Relaxed surfaces of Ba7Ge2S6 (Imm2)

Miller indices refer to the conventional cell with roughly a = 22.8 Å, b = 6.5 Å, c = 13.7 Å. A slab's termination, or an adsorbate's site, needn't be the most stable one. Unless it was free, the lattice is the bulk crystal's, which may come from another functional.

A (010) slab (56 Ba, 16 Ge and 48 S atoms), relaxed in r2SCAN with the first 58 atoms held:
120
Lattice="13.8726 0 0 0 22.4208 0 0 0 27.9149" pbc="T T F"
S 4.768 0 12.353
S 9.26 0 12.353
Ba 2.328 2.085 12.353
Ba 11.551 2.198 12.353
Ba 7.029 2.309 12.353
S 4.595 4.38 12.353
S 13.829 4.358 12.353
S 9.203 4.678 12.353
Ba 2.244 6.57 12.353
Ba 11.664 6.626 12.353
Ba 6.813 6.942 12.353
S 4.329 8.702 12.353
S 0.025 8.881 12.353
Ge 8.729 9.925 12.353
Ba 2.514 11.21 12.353
Ba 11.922 11.21 12.353
Ge 8.729 12.496 12.353
S 0.025 13.54 12.353
S 4.329 13.719 12.353
Ba 6.813 15.478 12.353
Ba 11.664 15.795 12.353
Ba 2.244 15.851 12.353
S 9.203 17.743 12.353
S 4.595 18.041 12.353
S 13.829 18.063 12.353
Ba 7.029 20.111 12.353
Ba 11.551 20.223 12.353
Ba 2.328 20.336 12.353
Ge 6.898 11.21 13.598
Ge 13.834 0 14.317
Ba 4.986 0 15.562
Ba 9.45 0 15.562
Ge 1.793 1.285 15.562
S 6.961 2.329 15.562
S 11.266 2.508 15.562
Ba 13.75 4.268 15.562
Ba 4.728 4.584 15.562
Ba 9.18 4.641 15.562
S 2.266 6.532 15.562
S 11.532 6.83 15.562
S 6.892 6.853 15.562
Ba 0.093 8.901 15.562
Ba 4.615 9.013 15.562
Ba 9.264 9.126 15.562
S 2.324 11.21 15.562
S 11.704 11.21 15.562
Ba 9.264 13.295 15.562
Ba 4.615 13.408 15.562
Ba 0.093 13.52 15.562
S 6.892 15.568 15.562
S 11.532 15.591 15.562
S 2.266 15.889 15.562
Ba 4.728 17.836 15.562
Ba 9.18 17.78 15.562
Ba 13.75 18.153 15.562
S 11.266 19.913 15.562
S 6.961 20.092 15.562
Ge 1.793 21.135 15.562
Ge 13.782 0 8.041
Ge 1.877 1.283 9.083
S 11.605 11.21 9.144
Ge 1.877 21.138 9.083
Ba 5.023 0 9.22
Ba 9.582 0 9.154
S 6.931 2.375 9.199
Ba 13.736 4.079 9.164
Ba 4.703 4.548 9.237
Ba 9.13 4.645 9.22
S 2.267 6.573 9.165
S 6.841 6.91 9.173
Ba 0.026 8.881 9.2
Ba 9.352 8.993 9.187
S 2.295 11.21 9.183
Ba 9.352 13.428 9.187
Ba 0.026 13.54 9.2
S 6.841 15.511 9.173
S 2.267 15.848 9.165
Ba 9.13 17.776 9.22
Ba 4.703 17.873 9.237
Ba 13.736 18.342 9.164
S 6.931 20.046 9.199
S 11.183 2.573 9.338
S 11.506 6.841 9.266
S 11.506 15.58 9.266
S 11.183 19.848 9.338
Ba 4.43 8.881 9.363
Ba 4.43 13.54 9.363
Ge 0.168 0 10.564
Ge 6.985 11.21 10.993
Ge 0.049 0 16.922
Ge 7.104 11.21 17.351
Ba 11.366 2.33 18.551
S 4.569 4.37 18.649
S 4.246 8.638 18.577
S 4.246 13.783 18.577
S 4.569 18.051 18.649
Ba 11.366 20.091 18.551
S 9.231 0 18.732
Ba 2.416 2.218 18.728
Ba 6.962 2.33 18.714
S 13.777 4.3 18.742
S 9.203 4.637 18.75
Ba 2.193 6.565 18.695
Ba 11.639 6.663 18.678
S 13.867 8.835 18.716
Ba 11.959 11.21 18.695
S 13.867 13.585 18.716
Ba 11.639 15.758 18.678
Ba 2.193 15.856 18.695
S 9.203 17.783 18.75
S 13.777 18.12 18.742
Ba 6.962 20.091 18.714
Ba 2.416 20.203 18.728
S 4.668 0 18.771
Ba 6.8 7.131 18.751
Ge 8.813 9.927 18.832
Ba 2.646 11.21 18.761
Ge 8.813 12.493 18.832
Ba 6.8 15.29 18.751
Ge 6.845 11.21 19.874

A (503) slab (56 Ba, 16 Ge and 48 S atoms), relaxed in r2SCAN with the first 31 atoms held:
120
Lattice="6.4174 0 0 3.2087 48.3101 0 0 0 28.9548" pbc="T T F"
Ge 3.209 2.433 13.316
S 3.209 28.518 13.969
Ba 3.209 5.884 14.124
S 6.417 5.89 14.243
S 3.209 41.271 14.194
Ba 6.417 41.314 14.205
Ba 6.417 2.605 14.263
Ge 1.244 15.636 14.338
Ge 5.173 15.636 14.338
Ba 3.209 18.805 14.327
S 6.417 38.101 14.27
S 6.417 44.516 14.32
Ba 6.417 9.023 14.365
S 3.209 9.26 14.419
S 6.417 19.226 14.351
Ba 6.417 22.207 14.43
S 6.417 25.39 14.425
Ba 3.209 25.509 14.435
Ba 6.417 28.529 14.39
S 6.417 31.703 14.373
S 3.209 34.975 14.445
Ba 3.209 44.481 14.381
Ba 3.209 12.486 14.489
S 3.209 22.218 14.472
Ba 3.209 31.567 14.505
Ba 6.417 34.913 14.478
Ba 3.209 38.148 14.509
S 3.209 47.712 14.465
Ba 6.417 47.556 14.616
Ge 6.417 13.427 14.69
Ge 6.417 15.216 16.536
Ba 6.417 36.094 8.238
Ge 3.209 36.737 8.5
Ge 4.462 38.938 8.534
Ge 8.372 38.938 8.534
S 6.417 15.756 10.47
Ge 3.209 38.105 10.642
Ba 3.209 41.49 10.748
Ba 3.209 15.764 11.017
Ba 3.209 28.457 11.025
Ge 1.946 2.799 11.141
Ge 4.472 2.799 11.141
Ba 6.417 6.072 11.073
S 6.417 34.888 11.1
S 3.209 6.522 11.218
Ba 3.209 9.491 11.212
S 6.417 28.482 11.197
S 3.209 31.657 11.22
Ba 6.417 38.395 11.227
S 6.417 41.634 11.172
Ba 6.417 44.62 11.213
S 3.209 44.834 11.239
Ba 6.417 12.833 11.289
Ba 6.417 18.801 11.285
S 3.209 18.896 11.298
Ba 3.209 22.1 11.302
S 6.417 22.122 11.276
S 3.209 25.266 11.304
Ba 6.417 25.283 11.265
Ba 6.417 31.597 11.254
Ba 3.209 34.723 11.319
Ba 3.209 48.049 11.317
S 6.417 9.487 11.379
S 3.209 12.656 11.44
Ge 3.209 0.596 11.525
Ba 6.417 18.634 17.291
Ba 3.209 15.4 17.375
Ba 3.209 41.298 17.354
S 6.417 41.285 17.401
Ba 3.209 2.644 17.534
S 6.417 2.629 17.514
S 3.209 5.8 17.502
Ba 6.417 5.829 17.453
Ba 3.209 21.809 17.548
Ba 6.417 31.559 17.529
S 3.209 31.969 17.545
Ba 6.417 38.175 17.489
Ba 3.209 9.018 17.551
S 6.417 8.985 17.647
S 3.209 18.665 17.572
Ge 1.969 28.23 17.621
Ge 4.448 28.23 17.621
S 3.209 38.234 17.559
Ba 3.209 47.732 17.62
S 6.417 21.976 17.682
Ba 6.417 25.167 17.661
S 6.417 47.767 17.711
Ba 6.417 12.058 17.809
S 3.209 12.197 17.762
S 6.417 34.949 17.818
Ba 3.209 34.996 17.839
Ba 6.417 44.405 17.769
S 3.209 44.488 17.757
Ge 3.209 26.017 18.04
Ge 3.209 27.834 19.823
Ba 3.209 31.274 20.427
Ba 6.417 28.069 20.523
S 3.209 2.735 20.622
Ba 3.209 5.88 20.634
S 3.209 15.402 20.557
S 6.417 18.503 20.585
Ba 3.209 18.56 20.621
Ba 6.417 2.727 20.661
S 6.417 5.863 20.663
Ba 6.417 15.411 20.658
S 3.209 21.73 20.745
Ba 6.417 21.71 20.714
S 6.417 31.205 20.694
S 3.209 9.044 20.763
Ba 6.417 8.993 20.788
Ba 3.209 12.217 20.831
Ba 3.209 44.846 20.846
S 6.417 44.822 20.835
S 3.209 47.869 20.806
Ba 6.417 47.874 20.816
S 6.417 12.268 20.902
S 3.209 34.284 20.908
Ba 6.417 34.254 20.867
S 6.417 24.884 20.999
Ba 3.209 24.739 21.207

A (201) slab (42 Ba, 12 Ge and 36 S atoms), relaxed in r2SCAN with the first 30 atoms held:
90
Lattice="6.4174 0 0 0 35.672 0 0 0 28.5186" pbc="T T F"
Ba 3.209 10.971 12.26
Ge 1.244 14.122 12.394
Ge 5.173 14.122 12.394
Ge 0 11.89 12.545
Ba 3.209 17.279 12.668
S 0 17.696 12.73
Ba 0 20.658 13.078
S 3.209 20.665 13.121
S 3.209 26.984 13.188
S 0 23.828 13.361
Ba 3.209 23.946 13.381
Ba 0 26.957 13.609
S 0 30.121 13.878
Ba 3.209 29.973 13.998
S 3.209 33.373 14.245
Ba 0 33.307 14.272
S 0 0.83 14.353
Ge 0 13.506 14.544
Ba 3.209 0.855 14.595
Ba 0 4.035 14.579
S 3.209 3.994 14.563
S 0 7.214 14.981
Ba 3.209 7.173 15.04
S 3.209 10.384 15.415
Ba 3.209 13.592 15.502
Ba 0 10.214 15.551
Ba 0 16.87 15.66
S 3.209 16.865 15.779
Ba 3.209 19.975 16.183
S 0 20.206 16.259
Ba 0 34.813 8.126
Ba 0 5.147 8.252
S 3.209 5.558 8.29
Ge 3.209 35.4 8.39
Ge 1.972 1.951 8.474
Ge 4.445 1.951 8.474
S 0 14.698 8.471
Ba 3.209 8.47 8.712
S 0 8.412 8.851
Ba 3.209 14.649 9.004
Ba 0 11.745 9.144
S 3.209 11.556 9.234
Ba 0 17.599 9.643
S 3.209 17.697 9.647
S 0 20.887 9.924
Ba 3.209 20.847 9.957
Ba 0 24.006 10.201
S 3.209 24.001 10.245
Ba 3.209 27.173 10.247
S 0 27.195 10.425
Ge 3.209 1.073 10.559
S 3.209 30.329 10.727
Ba 0 30.268 10.768
S 0 33.558 10.956
Ba 3.209 4.496 11.092
Ba 3.209 33.344 11.129
Ba 0 1.31 11.279
S 0 4.541 11.43
Ba 0 7.645 11.778
S 3.209 7.82 11.925
Ba 0 23.359 16.548
Ge 1.969 26.411 16.814
Ge 4.448 26.411 16.814
Ge 3.209 24.17 17.026
Ba 0 29.716 17.011
S 3.209 30.138 17.063
Ba 0 0.66 17.566
S 3.209 0.719 17.634
S 0 33.094 17.611
Ba 3.209 33.125 17.631
S 0 3.809 17.775
Ba 3.209 3.822 17.754
Ba 0 6.905 18.166
S 3.209 6.975 18.207
Ba 3.209 10.12 18.517
S 0 10.172 18.643
S 3.209 13.334 18.646
Ba 0 13.32 18.732
S 0 16.434 18.873
Ba 3.209 16.487 18.873
Ge 3.209 25.812 18.971
Ba 0 19.639 19.277
S 3.209 19.623 19.335
Ba 0 25.976 19.684
S 0 22.753 19.863
Ba 3.209 29.18 19.869
Ba 3.209 22.6 20.052
S 0 29.087 20.133
Ba 0 32.109 20.579
S 3.209 32.137 20.62
